Relaxed structures from a DFT study of interstitial H in amorphous In-Ga-Zn oxide (In:Ga:Zn = 4:1:1)

They can include metastable forms and reference structures, such as a clean host or a free molecule. Learned potentials proposed many of the starting structures, and made any amorphous part.

A periodic cell (Ga12HIn48O102Zn12, charge +1), relaxed in r2SCAN:
175
Lattice="13.2307 0 0 0 13.2307 0 0 0 13.2307" pbc="T T T"
O 6.073 7.112 0.005
Ga 2.591 9.941 0.155
O 10.966 4.641 0.258
O 0.78 9.683 0.265
O 6.389 12.361 0.31
In 7.973 0.427 0.417
In 7.286 8.786 0.422
Ga 10.93 2.873 0.517
O 3.45 2.121 0.576
In 9.414 6.011 0.633
Ga 12.734 8.304 0.854
In 4.576 5.941 0.974
In 12.927 11.34 0.972
O 11.511 9.74 1.131
O 8.728 10.141 1.138
In 7.135 3.735 1.175
O 1.056 12.966 1.221
O 11.359 12.811 1.328
In 1.906 3.466 1.408
O 11.15 7.095 1.413
Zn 5.15 11.62 1.64
O 3.75 12.973 1.585
O 3.388 10.398 1.723
O 0.378 5.082 1.828
O 8.345 7.459 1.933
Ga 4.553 1.324 1.968
In 12.79 1.077 2.1
O 6.324 1.945 2.088
O 6.167 9.87 2.067
O 8.751 4.527 2.201
O 3.235 4.796 2.214
O 3.601 7.353 2.215
O 11.078 2.404 2.286
In 10.016 8.767 2.332
O 0.439 7.716 2.408
O 8.457 13.092 2.422
O 6.014 5.177 2.536
Zn 1.91 6.382 2.467
Zn 2.277 11.801 2.597
In 7.641 11.077 2.93
O 0.943 2.395 2.959
In 4.502 8.996 2.966
O 0.406 10.854 3.064
In 10.366 12.441 3.147
In 12.11 6.235 3.162
O 5.899 12.613 3.321
O 3.838 2.215 3.383
In 7.478 6.425 3.495
In 10.056 3.563 3.695
O 9.643 10.486 3.653
In 4.749 4.032 3.759
In 7.169 1.067 3.933
O 11.404 8.223 3.889
O 12.123 0.126 3.959
In 0.103 9.05 4.023
O 10.486 5.479 4.256
O 1.955 12.684 4.259
O 5.903 7.878 4.351
In 2.414 1.372 4.538
O 3.853 10.262 4.456
Zn 0.141 3.57 4.6
O 8.607 2.448 4.659
O 0.259 5.539 4.657
O 8.627 7.853 4.871
O 6.005 2.743 5.016
O 6.975 10.801 5.025
In 0.172 11.957 4.963
In 5.101 11.897 5.144
O 9.588 12.962 5.052
O 3.906 5.197 5.198
O 7.557 5.303 5.22
Zn 4.607 6.883 5.229
O 1.542 8.056 5.186
O 11.583 2.925 5.319
In 10.377 9.255 5.436
O 12.302 10.212 5.63
O 1.289 2.522 5.716
In 11.161 0.883 5.772
Ga 7.597 3.559 5.805
O 3.875 0.316 5.942
In 7.14 8.912 5.866
O 6.707 0.158 5.963
In 9.375 6.154 6.047
Ga 0.949 6.509 6.076
In 2.901 9.436 6.12
In 8.302 12.058 6.366
O 1.519 10.935 6.631
O 10.669 7.598 6.718
O 8.915 10.047 6.745
In 5.344 1.663 6.767
O 3.808 7.698 6.79
O 12.557 12.841 6.771
O 9.373 4.236 6.973
Zn 3.645 4.848 7.035
O 4.413 10.909 6.986
O 1.643 5.087 7.152
In 11.232 3.412 7.448
In 2.803 12.395 7.386
O 3.854 2.979 7.518
Zn 12.901 10.803 7.521
O 10.253 1.514 7.566
O 6.933 3.371 7.556
In 1.682 2.837 7.691
O 0.369 7.231 7.725
O 6.389 8.699 7.859
O 8.167 6.278 8.082
O 12.87 2.423 8.3
O 1.968 0.831 8.356
In 11.724 7.727 8.408
O 8.964 12.226 8.402
O 12.07 5.167 8.484
Ga 8.181 4.461 8.56
In 4.696 7.354 8.622
Zn 9.581 10.339 8.591
In 13.003 0.426 8.723
O 11.542 9.852 8.66
O 5.354 1.109 8.814
O 4.313 5.357 8.811
Ga 0.726 5.557 8.751
In 5.141 10.553 8.881
Ga 9.763 0.566 9.042
Zn 5.364 3.493 9.003
Ga 7.6 7.743 8.984
O 0.36 11.768 9.232
O 3.477 11.964 9.381
Zn 6.866 0.218 9.54
O 1.493 3.843 9.583
O 8.858 8.856 9.636
O 9.65 4.026 9.796
O 4.106 8.977 9.78
In 3.47 0.951 9.902
O 11.285 0.347 10.09
O 8.394 1.202 10.098
O 6.966 4.129 10.119
Ga 11.134 5.075 10.114
O 1.65 6.381 10.132
O 6.369 11.675 10.074
O 10.952 6.941 10.235
O 6.32 7.182 10.218
Zn 2.078 11.049 10.317
O 0.894 9.562 10.425
O 4.119 2.997 10.554
In 3.043 4.846 10.642
In 12.35 10.639 10.558
Ga 9.838 8.198 11.082
O 1.687 1.059 11.244
O 12.347 4.311 11.214
In 0.546 2.786 11.267
In 8.467 2.964 11.308
In 1.38 7.912 11.431
O 10.723 9.732 11.49
In 4.852 8.143 11.643
H 8.898 12.193 11.586
O 4.427 0.426 11.745
In 6.464 5.562 11.661
O 4.254 6.043 11.78
In 5.304 11.714 11.9
In 11.232 0.326 12.243
O 3 11.36 12.204
O 12.424 11.891 12.202
In 4.991 2.397 12.335
O 5.907 9.766 12.324
O 9.331 12.357 12.437
O 8.851 7.609 12.475
O 1.543 4.109 12.616
O 8.171 4.702 12.646
O 13.088 7.225 12.625
O 3.019 8.357 12.6
O 7.051 2.058 12.673
O 9.702 1.831 12.815
In 2.557 0.174 12.997
O 12.476 1.955 13.06
In 12.927 5.232 13.063
Zn 10.122 10.572 13.093
O 5.482 4.244 13.202

A periodic cell (Ga12HIn48O102Zn12, charge +1), relaxed in HSE06:
175
Lattice="13.2307 0 0 0 13.2307 0 0 0 13.2307" pbc="T T T"
O 6.065 7.114 -0.001
O 10.966 4.631 0.217
Ga 2.6 9.952 0.151
O 0.796 9.703 0.302
O 6.381 12.369 0.309
In 7.965 0.424 0.418
In 7.292 8.774 0.414
Ga 10.916 2.867 0.512
O 3.457 2.138 0.577
In 9.417 5.985 0.637
Ga 12.756 8.308 0.866
In 4.611 5.939 1.001
In 12.918 11.342 0.977
O 11.523 9.726 1.13
O 8.738 10.108 1.122
In 7.135 3.723 1.161
O 1.047 12.963 1.201
In 1.905 3.482 1.448
O 11.158 7.079 1.415
O 11.365 12.8 1.361
O 3.745 13.002 1.604
O 3.401 10.417 1.719
Zn 5.152 11.649 1.659
O 0.374 5.107 1.863
O 8.353 7.427 1.944
Ga 4.538 1.358 1.969
In 12.78 1.068 2.104
O 6.31 1.953 2.103
O 8.794 4.434 2.127
O 6.182 9.87 2.07
O 3.249 4.813 2.21
O 3.628 7.368 2.206
O 11.102 2.413 2.278
In 10.022 8.753 2.307
Zn 1.922 6.409 2.442
O 0.44 7.73 2.429
O 8.45 13.079 2.417
O 6.039 5.173 2.547
Zn 2.259 11.816 2.592
O 0.94 2.378 2.948
In 7.649 11.064 2.931
In 4.51 9.018 2.954
O 0.403 10.852 3.079
In 12.113 6.238 3.17
In 10.357 12.435 3.154
O 5.917 12.594 3.34
O 3.827 2.241 3.39
In 7.44 6.477 3.522
O 9.636 10.478 3.633
In 10.044 3.546 3.673
In 4.767 4.035 3.764
In 7.157 1.062 3.929
O 11.394 8.227 3.879
O 12.111 0.118 3.966
In 0.086 9.055 4.031
O 10.494 5.449 4.235
O 1.926 12.704 4.257
O 5.903 7.89 4.354
In 2.403 1.379 4.521
O 3.874 10.252 4.468
O 8.596 2.439 4.64
Zn 0.131 3.581 4.637
O 0.215 5.554 4.704
O 8.617 7.845 4.888
O 6.004 2.734 5.022
O 6.983 10.797 5.035
In 0.159 11.957 4.959
O 9.596 12.952 5.058
O 3.964 5.211 5.195
O 7.601 5.28 5.184
Zn 4.587 6.925 5.25
O 1.502 8.08 5.227
In 5.116 11.888 5.155
O 11.583 2.9 5.323
In 10.374 9.246 5.425
O 12.29 10.217 5.623
O 1.354 2.573 5.708
In 11.16 0.871 5.775
Ga 7.601 3.549 5.797
O 3.874 0.304 5.929
In 7.155 8.92 5.87
O 6.707 0.151 5.959
In 9.396 6.13 6.023
Ga 0.916 6.524 6.106
In 2.885 9.46 6.115
In 8.306 12.06 6.36
O 1.521 10.954 6.64
O 10.664 7.587 6.702
O 8.932 10.058 6.728
In 5.329 1.65 6.751
O 3.8 7.745 6.796
O 12.559 12.839 6.77
O 9.397 4.232 6.974
Zn 3.63 4.833 7.011
O 4.409 10.924 6.995
O 1.642 5.107 7.168
In 11.241 3.397 7.436
In 2.802 12.412 7.38
O 3.86 2.976 7.517
O 6.958 3.366 7.548
Zn 12.89 10.812 7.522
O 10.271 1.503 7.569
In 1.688 2.829 7.698
O 0.321 7.214 7.755
O 6.409 8.662 7.833
O 8.185 6.259 8.075
O 12.886 2.405 8.255
O 1.972 0.831 8.367
In 11.681 7.723 8.405
O 8.954 12.229 8.391
O 12.069 5.122 8.492
Ga 8.201 4.454 8.557
In 4.727 7.373 8.597
Zn 9.574 10.332 8.584
In 12.988 0.427 8.718
O 11.541 9.842 8.661
O 5.341 1.106 8.796
O 4.343 5.381 8.762
Ga 0.707 5.543 8.763
In 5.093 10.58 8.895
Ga 9.75 0.568 9.04
Zn 5.394 3.468 8.983
Ga 7.611 7.719 8.97
O 0.322 11.777 9.261
O 3.446 11.972 9.374
Zn 6.851 0.22 9.538
O 1.511 3.836 9.59
O 8.867 8.83 9.622
O 9.646 4.02 9.817
O 4.138 8.968 9.77
In 3.471 0.957 9.91
O 11.273 0.368 10.083
O 8.381 1.205 10.094
O 6.97 4.125 10.115
Ga 11.141 5.053 10.122
O 1.653 6.372 10.128
O 6.327 11.683 10.075
O 10.944 6.922 10.223
O 6.334 7.178 10.211
Zn 2.045 11.087 10.339
O 4.134 3.005 10.546
In 3.106 4.877 10.533
O 0.89 9.576 10.478
In 12.334 10.613 10.566
Ga 9.829 8.173 11.082
O 12.388 4.333 11.211
O 1.706 1.08 11.267
In 0.577 2.808 11.306
In 8.449 2.963 11.311
In 1.393 7.899 11.419
O 10.709 9.706 11.478
In 6.461 5.561 11.65
In 4.864 8.14 11.636
H 8.885 12.198 11.599
O 4.434 0.438 11.744
O 4.273 6.042 11.732
In 5.306 11.714 11.913
In 11.216 0.335 12.223
O 3.01 11.383 12.216
O 12.324 11.852 12.221
In 4.981 2.415 12.334
O 5.908 9.761 12.325
O 9.315 12.365 12.445
O 8.857 7.588 12.484
O 8.154 4.705 12.631
O 3.025 8.384 12.566
O 7.035 2.058 12.686
O 1.49 4.085 12.7
O 13.143 7.22 12.657
O 9.681 1.827 12.818
In 2.572 0.191 13.01
O 12.441 1.933 13.036
In 12.921 5.236 13.091
Zn 10.143 10.576 13.082
O 5.483 4.253 13.208

A periodic cell (Ga12HIn48O102Zn12, charge +1), relaxed in r2SCAN:
175
Lattice="13.2307 0 0 0 13.2307 0 0 0 13.2307" pbc="T T T"
O 10.956 4.597 0.078
O 6.082 7.091 0.065
Ga 2.64 10.007 0.142
In 8.149 0.253 0.163
O 0.845 9.726 0.285
O 6.401 12.39 0.312
Ga 11.05 2.823 0.434
In 9.469 6.005 0.463
In 7.302 8.758 0.486
O 3.47 2.231 0.645
Ga 12.754 8.372 0.76
In 13.007 11.398 0.901
In 7.213 3.634 1.069
In 4.733 5.943 1.141
O 11.549 9.804 1.081
O 8.751 10.112 1.133
O 1.156 12.981 1.209
In 1.843 3.59 1.323
O 11.197 7.106 1.286
O 11.574 12.879 1.394
O 3.466 10.595 1.647
O 0.22 5.12 1.748
Zn 5.225 11.87 1.724
O 3.018 5.143 1.865
O 8.455 7.366 1.897
O 3.823 13.194 1.892
Ga 4.545 1.619 2.115
O 8.858 4.366 2.106
O 6.201 9.845 2.144
O 11.337 2.443 2.212
Zn 1.862 6.593 2.204
In 10.07 8.767 2.211
O 8.546 13.034 2.246
O 6.358 2.121 2.305
In 13.01 0.973 2.411
O 0.419 7.795 2.357
O 6.14 5.181 2.603
O 3.789 7.441 2.575
Zn 2.348 11.884 2.808
O 1.03 2.566 2.955
In 7.672 11.02 2.996
In 10.373 12.331 3.011
In 12.066 6.248 3.083
In 4.43 9.339 3.051
O 0.439 10.901 3.139
In 8.024 5.974 3.376
O 6.136 12.587 3.473
O 3.979 2.588 3.558
In 10.262 3.519 3.624
O 9.655 10.411 3.651
In 7.515 0.952 3.796
O 11.36 8.195 3.844
In 0.07 9.081 4.023
O 1.443 13.201 3.971
O 11.866 0.099 4.055
O 10.227 5.549 4.112
In 5.543 3.894 4.181
Zn 4.161 6.733 4.324
O 3.546 10.799 4.305
In 2.55 1.551 4.573
Zn 0.182 3.596 4.583
O 8.973 2.276 4.68
O 0.071 5.559 4.683
O 8.204 7.565 4.923
O 9.176 12.883 4.927
O 4.847 8.413 5.036
O 6.895 10.63 5.035
In 0.084 12.023 5.007
O 7.472 4.798 5.062
O 1.59 8.01 5.073
O 6.394 2.216 5.204
O 4.295 5.169 5.227
O 11.623 2.92 5.295
In 5.145 11.921 5.252
In 10.318 9.202 5.419
O 12.226 10.164 5.618
In 10.802 0.867 5.708
O 1.28 2.565 5.744
O 3.793 0.3 5.907
In 6.808 8.754 5.885
In 2.993 9.437 5.931
Ga 7.952 3.231 5.983
Ga 0.912 6.514 6.02
In 9.19 6.107 6.136
O 1.461 10.975 6.448
In 8.197 11.838 6.436
O 10.615 7.498 6.622
O 12.319 12.832 6.748
O 6.442 12.89 6.722
O 8.831 9.844 6.755
In 5.362 1.495 6.909
O 9.412 4.199 6.965
Zn 3.72 4.872 6.988
O 4.301 10.806 6.968
O 1.7 5.14 7.079
O 3.906 2.961 7.41
In 11.315 3.375 7.403
O 3.086 7.928 7.44
In 2.717 12.348 7.376
O 10.138 1.563 7.544
Zn 12.865 10.752 7.471
O 7.051 3.213 7.626
In 1.735 2.83 7.692
O 0.369 7.259 7.675
H 2.209 7.857 7.869
O 6.202 8.574 7.914
O 8.081 6.206 8.07
O 1.948 0.82 8.345
In 11.679 7.655 8.325
O 9.105 12.138 8.34
O 12.888 2.425 8.373
O 12.08 5.189 8.394
In 12.956 0.386 8.627
Ga 8.141 4.396 8.626
O 11.555 9.761 8.632
Zn 9.611 10.271 8.578
Ga 0.763 5.55 8.709
O 4.344 5.295 8.782
In 4.565 7.303 8.835
In 5.056 10.519 8.869
Ga 9.748 0.512 9.026
O 5.313 1.224 8.997
Ga 7.531 7.706 8.978
Zn 5.326 3.427 9.051
O 0.366 11.716 9.12
O 3.452 11.979 9.346
Zn 6.839 0.159 9.49
O 1.515 3.881 9.52
O 8.82 8.811 9.587
O 9.642 4.01 9.785
O 11.306 0.348 10.001
In 3.425 0.921 9.966
O 8.358 1.182 10.033
Ga 11.122 5.071 10.037
O 1.764 6.445 10.018
O 4.101 9.005 9.96
O 6.296 11.644 10.04
O 6.938 4.076 10.148
O 10.889 6.915 10.153
O 6.338 7.173 10.275
Zn 2.083 11.085 10.345
O 0.96 9.565 10.438
In 12.379 10.592 10.521
O 4.068 3.012 10.619
In 2.988 4.819 10.737
Ga 9.82 8.192 11.029
O 12.455 4.455 11.059
In 0.493 2.767 11.163
O 1.737 1.087 11.283
In 8.485 2.907 11.299
In 1.527 7.918 11.408
O 10.805 9.637 11.492
In 6.426 5.531 11.652
O 4.286 6.084 11.67
O 4.431 0.425 11.826
In 4.891 8.155 11.757
In 5.342 11.69 11.915
O 12.585 11.902 12.106
In 11.267 0.27 12.157
O 3.053 11.391 12.182
In 5.008 2.394 12.352
O 8.828 7.609 12.422
O 5.968 9.763 12.396
O 9.538 12.348 12.408
O 1.522 4.143 12.503
O 8.163 4.695 12.595
O 13.184 7.279 12.565
O 7.066 2.013 12.724
O 9.717 1.868 12.786
O 12.472 1.971 12.759
O 3.055 8.328 12.763
In 12.893 5.289 12.956
Zn 10.078 10.621 12.984
In 2.631 0.238 13.076
O 5.5 4.25 13.227

A periodic cell (Ga12HIn48O102Zn12, charge +1), relaxed in r2SCAN:
175
Lattice="13.2307 0 0 0 13.2307 0 0 0 13.2307" pbc="T T T"
O 6.034 7.101 0.02
In 8.136 0.266 0.148
Ga 2.655 9.997 0.144
O 0.858 9.712 0.288
O 6.381 12.428 0.29
Ga 11.011 2.806 0.412
In 9.457 5.998 0.449
In 7.31 8.754 0.475
O 3.445 2.264 0.644
Ga 12.751 8.361 0.744
In 13.017 11.389 0.909
In 7.183 3.657 1.028
O 11.557 9.791 1.076
O 8.759 10.101 1.135
In 4.796 5.976 1.226
O 1.142 13.001 1.199
O 11.199 7.086 1.271
In 1.807 3.619 1.363
O 2.908 5.316 1.443
O 11.579 12.871 1.396
O 0.12 5.03 1.746
O 3.471 10.568 1.662
Zn 5.228 11.858 1.701
O 3.813 13.175 1.837
O 8.443 7.353 1.891
Ga 4.512 1.602 2.094
O 8.859 4.351 2.08
Zn 1.961 6.775 2.102
O 6.213 9.832 2.142
O 11.335 2.428 2.187
In 10.075 8.752 2.204
O 8.54 13.032 2.235
O 6.32 2.154 2.297
O 0.421 7.785 2.347
In 13.018 0.972 2.426
O 6.177 5.141 2.569
O 3.838 7.421 2.632
Zn 2.37 11.887 2.812
O 1.026 2.578 2.996
In 7.678 11.014 2.995
In 10.372 12.336 3.008
In 12.089 6.23 3.077
In 4.454 9.345 3.08
O 0.464 10.899 3.133
In 8.057 5.952 3.383
O 3.938 2.575 3.528
O 6.125 12.584 3.456
In 10.273 3.508 3.609
O 9.667 10.407 3.641
In 7.507 0.952 3.767
O 11.38 8.187 3.827
In 0.091 9.079 4.021
O 1.462 13.211 3.966
O 11.875 0.094 4.055
In 5.554 3.839 4.135
O 10.227 5.537 4.104
O 3.553 10.792 4.319
Zn 4.211 6.765 4.446
In 2.543 1.568 4.627
Zn 0.168 3.597 4.623
O 8.971 2.273 4.652
O 0.062 5.554 4.704
O 8.207 7.546 4.93
O 9.185 12.886 4.919
O 7.427 4.774 5.035
O 4.125 5.056 5.008
O 6.901 10.637 5.028
In 0.108 12.028 5.007
O 1.609 8.012 5.085
O 4.876 8.426 5.066
O 6.392 2.185 5.183
O 11.61 2.914 5.327
In 5.15 11.932 5.256
In 10.348 9.21 5.403
O 12.252 10.167 5.607
In 10.809 0.863 5.709
O 1.198 2.505 5.8
O 3.805 0.303 5.913
In 6.852 8.772 5.92
Ga 7.958 3.226 5.959
Ga 0.925 6.51 6.024
In 3.011 9.43 5.974
In 9.22 6.117 6.149
In 8.201 11.844 6.427
O 1.475 10.977 6.451
O 10.658 7.505 6.599
O 8.861 9.852 6.725
O 12.335 12.843 6.742
O 6.447 12.892 6.742
Zn 3.756 4.848 6.846
In 5.385 1.511 6.926
O 9.415 4.197 6.942
O 4.31 10.818 6.967
O 1.732 5.142 7.073
O 3.873 2.941 7.342
In 2.741 12.344 7.387
In 11.314 3.357 7.454
O 3.088 7.945 7.513
Zn 12.896 10.735 7.468
O 10.167 1.548 7.561
O 7.081 3.16 7.6
In 1.748 2.838 7.716
O 0.385 7.253 7.689
H 2.181 7.879 7.875
O 6.236 8.68 7.928
O 8.114 6.224 8.064
O 1.938 0.816 8.336
In 11.688 7.662 8.322
O 9.113 12.128 8.321
O 12.089 5.181 8.375
O 4.759 5.325 8.372
In 12.958 0.356 8.631
O 12.869 2.421 8.577
Ga 8.12 4.401 8.592
O 11.574 9.764 8.622
Zn 9.626 10.271 8.559
Ga 0.791 5.554 8.708
In 5.106 10.452 8.845
Ga 7.511 7.732 8.946
Ga 9.742 0.49 9.034
O 5.296 1.274 9.018
Zn 5.277 3.509 9.037
In 4.403 7.157 9.055
O 0.388 11.695 9.115
O 3.478 11.976 9.35
Zn 6.811 0.172 9.476
O 1.543 3.912 9.517
O 8.844 8.811 9.552
O 9.642 4.006 9.755
O 11.296 0.266 10
In 3.406 0.929 9.956
O 8.351 1.166 10.034
Ga 11.105 5.088 10.017
O 1.82 6.437 10.016
O 4.08 9.02 9.987
O 6.284 11.653 10.026
O 6.946 4.077 10.121
O 10.892 6.928 10.144
O 6.409 7.261 10.318
Zn 2.126 11.043 10.323
O 0.967 9.554 10.443
In 12.389 10.595 10.517
O 4.039 3.078 10.615
In 0.36 2.724 11.019
O 12.472 4.516 11.019
In 2.821 4.752 11.009
Ga 9.808 8.201 11.01
O 4.296 6.169 11.197
O 1.706 1.111 11.251
In 8.465 2.915 11.275
In 1.545 7.916 11.409
O 10.819 9.627 11.489
In 6.422 5.561 11.584
O 4.396 0.454 11.82
In 4.912 8.216 11.764
In 5.326 11.72 11.889
O 12.592 11.886 12.117
In 11.25 0.234 12.156
O 3.062 11.38 12.186
In 4.981 2.423 12.338
O 8.836 7.627 12.427
O 5.979 9.81 12.429
O 9.522 12.331 12.415
O 1.43 4.05 12.496
O 8.132 4.713 12.575
O -0.001 7.246 12.583
O 7.026 2.043 12.713
O 12.398 1.969 12.672
O 9.658 1.856 12.79
O 3.073 8.292 12.791
In 2.593 0.261 13.047
In 12.843 5.265 12.959
Zn 10.08 10.606 12.979
O 5.447 4.333 13.147
O 10.898 4.568 13.221

A periodic cell (Ga12HIn48O102Zn12, charge +1), relaxed in HSE06:
175
Lattice="13.2307 0 0 0 13.2307 0 0 0 13.2307" pbc="T T T"
O 10.962 4.6 0.096
O 6.063 7.09 0.056
Ga 2.64 10.014 0.129
In 8.136 0.261 0.17
O 0.849 9.746 0.307
O 6.401 12.386 0.303
Ga 11.041 2.817 0.414
In 9.469 6.001 0.453
In 7.291 8.747 0.477
O 3.481 2.237 0.642
Ga 12.762 8.381 0.769
In 12.993 11.41 0.871
In 7.212 3.626 1.052
O 11.55 9.804 1.068
O 8.744 10.083 1.114
In 4.754 5.931 1.158
O 1.15 12.981 1.188
In 1.848 3.603 1.33
O 11.195 7.109 1.288
O 11.582 12.864 1.421
O 3.474 10.587 1.638
Zn 5.228 11.879 1.728
O 0.221 5.143 1.759
O 3.024 5.153 1.84
O 8.461 7.351 1.888
O 3.824 13.202 1.879
Ga 4.553 1.624 2.103
O 8.844 4.355 2.09
O 11.333 2.438 2.191
Zn 1.859 6.593 2.196
In 10.071 8.765 2.189
O 6.209 9.837 2.152
O 8.543 13.026 2.245
O 6.367 2.105 2.282
In 13.004 0.963 2.406
O 0.419 7.806 2.363
O 6.141 5.17 2.611
O 3.804 7.44 2.575
Zn 2.337 11.877 2.793
O 1.023 2.554 2.922
In 4.433 9.337 3.039
In 7.675 11.01 2.991
In 10.368 12.335 3.016
In 12.062 6.258 3.08
O 0.455 10.898 3.153
In 8.035 5.957 3.361
O 6.15 12.577 3.475
O 3.997 2.576 3.556
In 10.257 3.505 3.6
O 9.651 10.415 3.626
In 7.51 0.952 3.785
O 11.356 8.209 3.83
In 0.069 9.085 4.018
O 1.446 13.205 3.97
O 11.871 0.087 4.053
O 10.235 5.528 4.084
In 5.549 3.891 4.185
Zn 4.194 6.741 4.327
O 3.567 10.79 4.302
In 2.558 1.544 4.55
Zn 0.192 3.604 4.571
O 8.961 2.278 4.651
O 0.06 5.575 4.684
O 8.18 7.535 4.917
O 9.193 12.889 4.925
O 7.484 4.789 5.044
O 4.849 8.426 5.027
O 6.901 10.623 5.031
In 0.094 12.018 4.996
O 1.57 8.034 5.095
O 6.394 2.219 5.197
O 4.325 5.172 5.223
In 5.154 11.912 5.245
O 11.628 2.905 5.263
In 10.338 9.212 5.405
O 12.234 10.165 5.606
In 10.822 0.856 5.698
O 1.365 2.636 5.712
O 3.796 0.296 5.896
In 6.81 8.748 5.857
In 2.993 9.452 5.924
Ga 7.961 3.232 5.969
Ga 0.895 6.526 6.024
In 9.185 6.104 6.122
O 1.471 10.995 6.45
In 8.202 11.844 6.414
O 10.597 7.502 6.608
O 8.861 9.868 6.719
O 12.334 12.826 6.734
O 6.45 12.897 6.672
In 5.357 1.485 6.888
O 9.427 4.201 6.941
Zn 3.697 4.857 6.966
O 4.303 10.816 6.97
O 1.693 5.158 7.08
O 3.918 2.958 7.418
In 11.319 3.374 7.356
O 3.094 7.952 7.434
In 2.724 12.364 7.362
O 10.145 1.564 7.511
Zn 12.864 10.765 7.466
O 7.073 3.211 7.615
In 1.737 2.817 7.681
O 0.337 7.246 7.68
H 2.223 7.863 7.859
O 6.229 8.536 7.873
O 8.1 6.19 8.059
O 1.953 0.819 8.344
O 12.899 2.406 8.262
In 11.656 7.659 8.307
O 9.092 12.146 8.32
O 12.075 5.155 8.389
In 12.946 0.391 8.608
Ga 8.152 4.39 8.62
O 11.556 9.756 8.621
Zn 9.606 10.272 8.556
Ga 0.74 5.536 8.7
O 4.334 5.32 8.757
In 4.609 7.316 8.786
In 5.015 10.543 8.878
Ga 9.733 0.526 8.993
O 5.299 1.203 8.968
Zn 5.34 3.412 9.027
Ga 7.544 7.687 8.959
O 0.331 11.73 9.138
O 3.421 11.983 9.333
Zn 6.83 0.163 9.502
O 1.507 3.863 9.513
O 8.829 8.794 9.562
O 9.632 4.017 9.792
O 4.14 8.988 9.929
O 11.291 0.382 9.964
In 3.426 0.923 9.966
O 8.354 1.191 10.014
Ga 11.127 5.058 10.03
O 1.719 6.424 10.026
O 6.257 11.651 10.043
O 6.937 4.077 10.138
O 10.893 6.909 10.128
O 6.352 7.163 10.258
Zn 2.042 11.127 10.357
O 0.95 9.58 10.468
In 12.364 10.575 10.515
O 4.077 3.017 10.605
In 3.027 4.841 10.635
Ga 9.818 8.18 11.013
O 12.449 4.45 11.071
In 0.52 2.786 11.208
O 1.757 1.106 11.295
In 8.47 2.909 11.29
In 1.507 7.91 11.39
O 10.778 9.641 11.464
In 6.423 5.529 11.64
O 4.295 6.078 11.626
In 4.888 8.143 11.735
O 4.435 0.434 11.82
In 5.338 11.684 11.924
In 11.237 0.28 12.102
O 12.525 11.896 12.091
O 3.054 11.409 12.185
In 4.996 2.408 12.344
O 8.838 7.595 12.411
O 5.947 9.75 12.397
O 9.527 12.371 12.422
O 1.491 4.137 12.542
O 8.154 4.696 12.587
O 13.202 7.279 12.586
O 7.051 2.013 12.712
O 12.433 1.954 12.712
O 3.044 8.352 12.706
O 9.692 1.881 12.776
In 12.89 5.296 12.967
Zn 10.066 10.628 12.966
In 2.644 0.248 13.081
O 5.507 4.255 13.222
